Relaxed point defects in CdZn2Sn3N6 (C222)

Each is one defect in a periodic cell, named by the atoms that it adds and removes. Nearby atoms may have rearranged, and its site needn't be the most stable one. Unless it was free, the lattice is the bulk crystal's, which may come from another functional.

Sn in place of one N atom (Cd6N35Sn19Zn12, charge -1), relaxed in r2SCAN+rVV10:
72
Lattice="0 0 9.6726 -7.2272 -7.2069 0 7.2272 -7.2069 0" pbc="T T T"
Cd -2.409 -7.224 0.083
Zn 0.03 -4.746 0.054
Zn 2.356 -2.499 0.059
N -1.331 -10.794 1.025
N -3.53 -3.618 1.039
N 1.125 -8.425 1.146
N -5.975 -5.967 1.171
N -3.743 -8.52 1.268
N -1.116 -5.899 1.276
N 3.672 -5.916 1.28
N 1.194 -3.621 1.257
N -1.275 -1.311 1.272
Sn -0.157 -12.028 2.219
Sn 2.511 -9.575 2.217
Sn -2.443 -9.67 2.388
Sn -4.867 -7.205 2.4
Sn 0.015 -7.215 2.396
Sn 4.812 -7.221 2.406
Sn -2.422 -4.752 2.398
Sn 2.405 -4.786 2.464
Sn -0.019 -2.451 2.459
N -1.191 -8.464 3.528
N 3.735 -8.499 3.538
N -3.654 -5.973 3.54
N 5.886 -5.935 3.536
N 1.118 -5.948 3.593
N 1.264 -1.283 3.586
N -1.227 -3.629 3.676
N 3.61 -3.599 3.675
Sn 1.219 -10.843 4.074
Cd 0.005 -14.345 4.817
Zn -2.415 -11.977 4.824
Cd 2.397 -7.29 4.817
Zn -0.035 -4.808 4.83
Zn -2.417 -2.455 4.832
Zn 2.407 -2.424 4.829
Cd -2.419 -7.22 4.895
Zn -0.383 -9.334 5.127
Zn -4.458 -5.121 5.179
N 1.186 -3.611 5.944
N -1.321 -10.807 6.111
N -3.706 -8.523 6.148
N -1.131 -5.923 6.15
N 3.66 -5.93 6.064
N -3.487 -3.634 6.138
N -1.268 -1.288 6.066
N 1.098 -8.448 6.2
N -5.935 -6.032 6.249
Sn 4.808 -7.214 7.201
Sn 2.376 -4.766 7.194
Sn 0.004 -2.458 7.203
Sn -0.007 -11.97 7.264
Sn 2.408 -9.681 7.26
Sn -2.493 -9.671 7.374
Sn -4.808 -7.289 7.389
Sn -0.014 -7.168 7.36
Sn -2.334 -4.782 7.391
N -1.171 -8.496 8.434
N 3.701 -8.502 8.374
N 5.916 -5.928 8.379
N 1.12 -5.839 8.423
N 1.264 -1.398 8.442
N 1.194 -10.818 8.505
N -3.667 -5.941 8.456
N -1.117 -3.583 8.533
N 3.506 -3.649 8.522
Cd 2.444 -7.149 9.598
Zn 4.733 -4.819 9.614
Zn -2.349 -2.408 9.618
Cd -0.042 -0.06 9.611
Zn 2.404 -11.991 9.661
Zn -0.017 -9.635 9.654

Sn in place of one N atom (Cd6N35Sn19Zn12, charge +2, atomic moments summing to 0.8 μB), loosely relaxed in r2SCAN+rVV10:
72
Lattice="0 0 9.6726 -7.2272 -7.2069 0 7.2272 -7.2069 0" pbc="T T T"
Cd -2.413 -7.21 0.033
Zn 0.031 -4.733 0.039
Zn 2.382 -2.473 0.031
N -1.281 -10.808 1.036
N -3.545 -3.631 1.045
N 1.122 -8.458 1.162
N -5.951 -5.981 1.152
N 1.208 -3.601 1.215
N -3.695 -8.51 1.268
N -1.125 -5.912 1.268
N 3.681 -5.909 1.265
N -1.284 -1.312 1.263
Sn -0.117 -12.067 2.195
Sn 2.585 -9.506 2.155
Sn -2.425 -9.697 2.374
Sn -4.863 -7.229 2.377
Sn 0.032 -7.19 2.389
Sn 4.832 -7.195 2.388
Sn 2.411 -4.767 2.436
Sn -2.391 -4.738 2.39
Sn -0.005 -2.444 2.434
N -1.093 -8.542 3.522
N 3.736 -8.487 3.532
N -3.722 -5.893 3.526
N 5.921 -5.924 3.535
N 1.134 -5.931 3.574
N 1.277 -1.288 3.572
N -3.603 -10.808 3.663
N -1.213 -3.614 3.664
Sn 1.208 -10.775 4.114
Cd -0.008 -14.394 4.808
Zn -2.421 -11.987 4.812
Cd -2.402 -7.207 4.817
Cd 2.416 -7.244 4.813
Zn -0.005 -4.783 4.817
Zn -2.396 -2.441 4.818
Zn 2.418 -2.431 4.814
Zn -0.432 -9.229 5.232
Zn -4.391 -5.166 5.213
N 1.205 -3.606 5.947
N -1.277 -10.812 6.062
N -3.676 -8.502 6.093
N -1.136 -5.912 6.102
N 3.679 -5.918 6.072
N -3.529 -3.609 6.074
N -1.272 -1.296 6.072
N 1.112 -8.416 6.185
N -5.939 -5.97 6.156
Sn 4.812 -7.214 7.203
Sn 2.391 -4.758 7.198
Sn 0.015 -2.456 7.197
Sn -0.007 -11.971 7.276
Sn -2.482 -9.654 7.341
Sn 2.401 -9.66 7.262
Sn -4.803 -7.272 7.322
Sn -0.02 -7.132 7.345
Sn -2.336 -4.762 7.344
N -1.15 -8.492 8.408
N 3.694 -8.504 8.376
N -3.672 -5.928 8.402
N 5.93 -5.93 8.375
N 1.13 -5.843 8.426
N 1.285 -1.362 8.403
N 1.203 -10.816 8.497
N -1.136 -3.583 8.516
N 3.546 -3.632 8.509
Zn 2.409 -12.006 9.632
Zn -0.018 -9.641 9.633
Cd 2.454 -7.141 9.597
Zn 4.754 -4.813 9.608
Zn -2.346 -2.404 9.602
Cd -0.04 -0.074 9.6

Sn in place of one N atom (Cd6N35Sn19Zn12, charge +4, atomic moments summing to 0.7 μB), loosely relaxed in r2SCAN+rVV10:
72
Lattice="0 0 9.6726 -7.2272 -7.2069 0 7.2272 -7.2069 0" pbc="T T T"
Zn -0.111 -9.667 0.029
Cd -2.44 -7.311 0.017
Cd 2.304 -7.26 0.009
Zn -0.086 -4.989 0.022
Zn 4.747 -4.806 0.018
Zn 2.505 -2.497 0.019
Zn -0.063 -2.388 0.012
Cd 0.099 -14.101 0.241
N -1.286 -10.851 1.184
N 3.494 -10.883 1.179
N 3.606 -5.956 1.239
N 1.052 -3.595 1.229
N 1.028 -8.553 1.273
N -3.77 -8.54 1.306
N -1.233 -5.976 1.303
N -1.23 -1.351 1.316
Sn -0.079 -7.265 2.447
Sn 4.705 -7.261 2.397
Sn 2.34 -4.814 2.409
Sn -0.18 -12.035 2.508
Sn -2.473 -9.701 2.459
Sn 2.254 -9.686 2.462
Sn -4.942 -7.314 2.466
Sn -2.489 -4.842 2.464
Sn -0.091 -2.531 2.707
N 3.611 -8.583 3.526
N -3.851 -5.959 3.543
N -1.223 -8.532 3.602
N 1.077 -5.968 3.553
N 5.754 -5.976 3.619
N 1.093 -10.887 3.69
N 3.531 -3.657 3.658
N 1.214 -1.335 3.714
N -1.353 -3.716 3.778
Zn 4.665 -9.676 4.85
Cd -2.531 -7.253 4.842
Cd 2.383 -7.234 4.842
Zn -0.048 -4.912 4.841
Zn 2.305 -12.029 4.865
Zn -0.108 -9.675 4.853
Cd 7.118 -7.157 4.86
Zn 4.677 -4.814 4.883
Zn 2.414 -2.519 4.867
N 1.173 -3.705 5.944
N -1.301 -10.857 6.002
N 3.525 -10.866 6.017
N -3.778 -8.554 6.139
N 1.058 -8.547 6.073
N 5.819 -8.513 6.051
N -1.206 -5.984 6.092
N 1.207 -13.153 6.156
N 3.633 -5.973 6.173
Sn -0.058 -2.477 7.009
Sn -0.108 -11.995 7.238
Sn 2.349 -9.655 7.212
Sn -4.914 -7.278 7.25
Sn -0.079 -7.281 7.242
Sn -2.423 -4.773 7.198
Sn -2.486 -9.709 7.264
Sn 4.783 -7.242 7.318
Sn 2.327 -4.829 7.283
N -1.193 -8.575 8.398
N 3.602 -8.535 8.41
N -3.671 -5.979 8.35
N 1.032 -5.98 8.398
N 1.128 -1.355 8.427
N 1.139 -10.824 8.497
N 5.942 -5.96 8.487
N 3.549 -3.672 8.507
N -1.213 -3.589 8.474
Zn 4.601 -9.681 9.647
Sn -4.928 -4.937 9.646

Sn in place of one Cd atom (Cd5N36Sn19Zn12, charge +2), relaxed in r2SCAN+rVV10:
72
Lattice="0 0 9.6726 -7.2272 -7.2069 0 7.2272 -7.2069 0" pbc="T T T"
Zn -2.426 -11.961 0.018
Zn 0.002 -9.629 -0.001
Zn 0.002 -4.788 0
Zn 2.432 -2.459 0.022
N 1.198 -13.212 1.191
N -1.203 -10.811 1.157
N -3.613 -3.604 1.165
N 1.205 -3.604 1.157
N -1.197 -1.204 1.188
N -3.679 -8.505 1.253
N 1.12 -8.5 1.279
N -1.118 -5.912 1.281
N 3.682 -5.907 1.257
Sn -0.021 -11.947 2.424
Sn -2.407 -9.657 2.421
Sn 2.406 -9.65 2.408
Sn -4.797 -7.238 2.424
Sn -0.001 -7.208 2.44
Sn 4.797 -7.178 2.424
Sn -2.408 -4.766 2.41
Sn 2.404 -4.76 2.423
Sn 0.019 -2.47 2.423
N 3.721 -8.514 3.542
N -3.72 -5.904 3.545
N -1.274 -13.12 3.566
N 1.21 -10.829 3.649
N -1.136 -8.511 3.583
N 1.136 -5.907 3.586
N -1.21 -3.587 3.649
N 1.276 -1.298 3.561
N 3.614 -3.605 3.669
Zn -2.409 -11.97 4.834
Zn 2.41 -11.97 4.837
Zn 0 -9.651 4.835
Cd -7.221 -7.207 4.834
Cd -2.427 -7.208 4.835
Cd 2.434 -7.208 4.835
Zn 0 -4.764 4.836
Zn -2.409 -2.444 4.837
Zn 2.41 -2.444 4.835
N -1.21 -10.828 6.023
N -3.613 -3.603 6.003
N 1.211 -3.586 6.023
N 1.276 -13.118 6.109
N -3.719 -8.511 6.127
N 1.138 -8.508 6.085
N -1.137 -5.905 6.088
N 3.72 -5.902 6.128
N -1.272 -1.295 6.105
Sn 0.019 -11.946 7.248
Sn 2.404 -9.656 7.248
Sn -4.798 -7.179 7.247
Sn -0.001 -7.208 7.23
Sn 4.796 -7.239 7.245
Sn -2.406 -4.759 7.25
Sn -0.021 -2.469 7.247
Sn -2.408 -9.649 7.262
Sn 2.405 -4.767 7.263
N -1.116 -8.504 8.39
N 3.682 -8.509 8.414
N -3.679 -5.911 8.417
N 1.119 -5.916 8.392
N -1.198 -13.213 8.483
N 1.206 -10.812 8.514
N -1.203 -3.606 8.514
N 3.615 -3.606 8.505
N 1.198 -1.206 8.481
Zn 2.431 -11.959 9.65
Cd -2.374 -7.208 9.671
Cd 2.385 -7.208 9.671
Zn -2.427 -2.457 9.651
Sn 0.002 -0.002 9.672

Sn in place of one Zn atom (Cd6N36Sn19Zn11, charge +2), relaxed in r2SCAN+rVV10:
72
Lattice="0 0 9.6726 -7.2272 -7.2069 0 7.2272 -7.2069 0" pbc="T T T"
Cd -2.452 -7.161 0.01
Zn -4.782 -4.809 0.02
N -1.21 -10.825 1.187
N 3.609 -10.809 1.163
N 1.205 -3.603 1.163
N 1.276 -13.116 1.265
N -3.684 -8.507 1.258
N 1.143 -8.485 1.277
N -1.128 -5.908 1.259
N 3.698 -5.9 1.288
N -1.285 -1.298 1.264
Sn -4.821 -7.213 2.415
Sn 4.824 -7.213 2.417
Sn -2.406 -4.754 2.418
Sn 2.399 -4.749 2.417
Sn -0.003 -2.452 2.409
Sn 0.021 -12.014 2.472
Sn 2.447 -9.679 2.455
Sn -2.451 -9.636 2.461
Sn -0.025 -7.164 2.453
N -1.292 -13.121 3.585
N -1.118 -8.512 3.561
N 3.689 -8.495 3.575
N -3.691 -5.91 3.553
N 1.137 -5.911 3.577
N 1.286 -1.305 3.557
N 1.202 -10.804 3.672
N -1.204 -3.605 3.664
N 3.611 -3.614 3.678
Zn -2.424 -11.987 4.842
Zn 2.422 -11.987 4.826
Zn -0.001 -9.644 4.834
Cd -2.415 -7.196 4.824
Cd 2.421 -7.197 4.843
Zn -0.001 -4.755 4.834
Zn -2.395 -2.44 4.832
Zn 2.394 -2.439 4.835
Cd 0.003 -0.032 4.833
N -1.205 -10.803 5.996
N -3.613 -3.612 5.99
N 1.202 -3.602 6.003
N 1.29 -13.119 6.085
N -3.689 -8.491 6.089
N 1.117 -8.509 6.105
N -1.139 -5.909 6.096
N 3.689 -5.908 6.119
N -1.287 -1.301 6.107
Sn -0.026 -12.014 7.198
Sn -2.454 -9.678 7.211
Sn 2.445 -9.636 7.206
Sn -4.828 -7.213 7.25
Sn 0.022 -7.165 7.215
Sn 4.817 -7.213 7.253
Sn 2.4 -4.753 7.252
Sn -2.406 -4.75 7.253
Sn -0.004 -2.452 7.257
N -1.279 -13.118 8.406
N -1.145 -8.49 8.39
N 3.683 -8.511 8.408
N -3.702 -5.902 8.383
N 1.126 -5.911 8.412
N 1.285 -1.303 8.4
N -3.611 -10.811 8.505
N 1.208 -10.829 8.482
N -1.207 -3.606 8.505
Zn 4.78 -4.81 9.649
Sn -0.001 -9.638 9.671
Cd 2.456 -7.162 9.656
Zn -0.001 -4.759 9.67
Zn -2.404 -2.441 9.671
Zn 2.403 -2.441 9.669
Cd 0.004 -0.013 9.669

Zn in place of one Sn atom (Cd12N72Sn35Zn25, charge -2), relaxed in r2SCAN+rVV10:
144
Lattice="7.2272 -7.2069 -9.6726 -7.2272 -7.2069 -9.6726 7.2272 7.2069 -9.6726" pbc="T T T"
N 5.944 -5.868 -25.463
Cd 7.216 -7.133 -24.238
Zn 4.843 -4.789 -24.215
Zn 9.604 -4.751 -24.214
N 6.014 -3.601 -23.004
N 3.685 -5.898 -22.904
N 8.517 -5.908 -22.9
Sn 2.411 -9.658 -21.763
Sn 4.821 -7.202 -21.775
Sn 2.405 -4.754 -21.756
Sn 7.225 -4.756 -21.77
Sn 4.816 -2.451 -21.763
Sn 9.635 -2.451 -21.772
N 3.695 -8.5 -20.622
N 1.127 -5.91 -20.606
N 5.944 -5.909 -20.612
N 1.263 -1.281 -20.602
N 6.089 -1.288 -20.609
N 10.913 -1.297 -20.618
N 1.213 -10.808 -20.521
N 3.605 -3.594 -20.505
N 8.432 -3.603 -20.513
Cd 0.011 -14.34 -19.286
Zn 2.386 -11.994 -19.309
Zn -0.017 -9.692 -19.306
Cd 2.41 -7.221 -19.337
Zn -0.001 -4.77 -19.336
Zn 4.813 -4.768 -19.345
Zn 9.639 -4.774 -19.347
Zn 2.403 -2.416 -19.335
Zn 7.222 -2.434 -19.348
N 3.62 -10.799 -18.18
N 1.201 -3.597 -18.173
N 6.021 -3.603 -18.174
N 1.283 -13.074 -18.061
N 1.131 -8.503 -18.081
N 3.688 -5.905 -18.075
N 8.513 -5.912 -18.072
N 3.534 -1.292 -18.061
N 8.348 -1.299 -18.077
Zn -0.002 -11.959 -16.927
Sn 2.349 -9.718 -16.905
Sn 0 -7.224 -16.927
Sn 4.804 -7.218 -16.926
Sn 2.402 -4.754 -16.926
Sn 7.226 -4.76 -16.926
Sn -0.001 -2.423 -16.927
Sn 4.811 -2.441 -16.926
Sn 9.642 -2.442 -16.927
Sn 7.227 0.007 -16.927
Sn 2.373 0.054 -16.945
Sn 12.08 0.053 -16.907
N -1.132 -8.503 -15.772
N 3.68 -8.515 -15.794
N 1.127 -5.914 -15.779
N 5.94 -5.912 -15.781
N 1.289 -1.289 -15.774
N 6.106 -1.299 -15.777
N 10.918 -1.291 -15.792
N 3.554 1.294 -15.766
N 8.355 1.301 -15.776
N 1.186 -10.839 -15.67
N -1.202 -3.597 -15.68
N 3.613 -3.605 -15.674
N 8.432 -3.604 -15.678
Zn 0.015 -9.694 -14.548
Cd -2.409 -7.221 -14.515
Cd 2.404 -7.231 -14.518
Cd 7.223 -7.203 -14.505
Zn 0.001 -4.771 -14.517
Zn 4.815 -4.774 -14.506
Zn 9.641 -4.769 -14.508
Zn -2.404 -2.415 -14.518
Zn 2.407 -2.424 -14.514
Zn 7.232 -2.433 -14.505
Cd 4.817 0 -14.509
Cd 9.653 0.006 -14.517
Zn 7.229 2.438 -14.506
N -3.606 -3.594 -13.348
N 1.203 -3.601 -13.347
N 6.023 -3.603 -13.341
N -1.265 -1.281 -13.251
N 3.618 3.596 -13.335
N 8.429 3.61 -13.333
N -3.697 -8.501 -13.231
N 1.115 -8.511 -13.238
N -1.128 -5.91 -13.246
N 3.679 -5.918 -13.247
N 8.51 -5.908 -13.24
N 3.539 -1.298 -13.235
N 8.363 -1.289 -13.244
N 6.104 1.298 -13.235
Sn -4.822 -7.203 -12.077
Sn -0.003 -7.209 -12.093
Sn 4.817 -7.204 -12.09
Sn -2.407 -4.754 -12.097
Sn 2.406 -4.756 -12.094
Sn 7.229 -4.756 -12.083
Sn 4.818 -2.452 -12.081
Sn 0.001 -2.439 -12.1
Sn 2.409 0.002 -12.09
Sn 7.23 -0.003 -12.087
Sn 4.82 2.45 -12.086
Sn 7.225 4.768 -12.081
N 5.938 -5.908 -10.952
N -3.686 -5.898 -10.948
N 1.123 -5.909 -10.945
N 1.285 -1.299 -10.939
N 6.11 -1.303 -10.943
N 3.547 1.288 -10.933
N -1.202 -3.597 -10.847
N 3.608 -3.611 -10.845
N 6.023 3.606 -10.834
Cd -2.427 -7.201 -9.663
Cd 2.411 -7.206 -9.67
Zn -0.001 -4.768 -9.674
Zn -2.412 -2.434 -9.669
Zn 2.421 -2.435 -9.664
Cd 0.003 0.004 -9.674
Cd 4.823 -0.023 -9.661
Zn 4.818 4.783 -9.667
Zn 4.851 -4.751 -9.639
N 1.202 -3.601 -8.505
N 6.041 -3.63 -8.511
N 3.613 3.601 -8.506
N -1.128 -5.905 -8.404
N 3.673 -5.912 -8.414
N -1.276 -1.291 -8.406
N 3.545 -1.308 -8.386
N 6.099 1.294 -8.4
N 5.936 5.917 -8.406
Sn -2.419 -4.751 -7.253
Sn 2.42 -4.751 -7.254
Sn -0.001 -2.452 -7.254
Sn 4.876 -2.511 -7.275
Sn 2.421 -0.011 -7.254
Sn 4.824 2.453 -7.254
N 1.274 -1.291 -6.102
N 3.539 1.301 -6.105
N -1.202 -3.601 -6.002
N 3.607 -3.592 -6.001
Zn -2.422 -2.435 -4.844
Zn 2.412 -2.434 -4.839
N -1.287 -1.299 -3.569
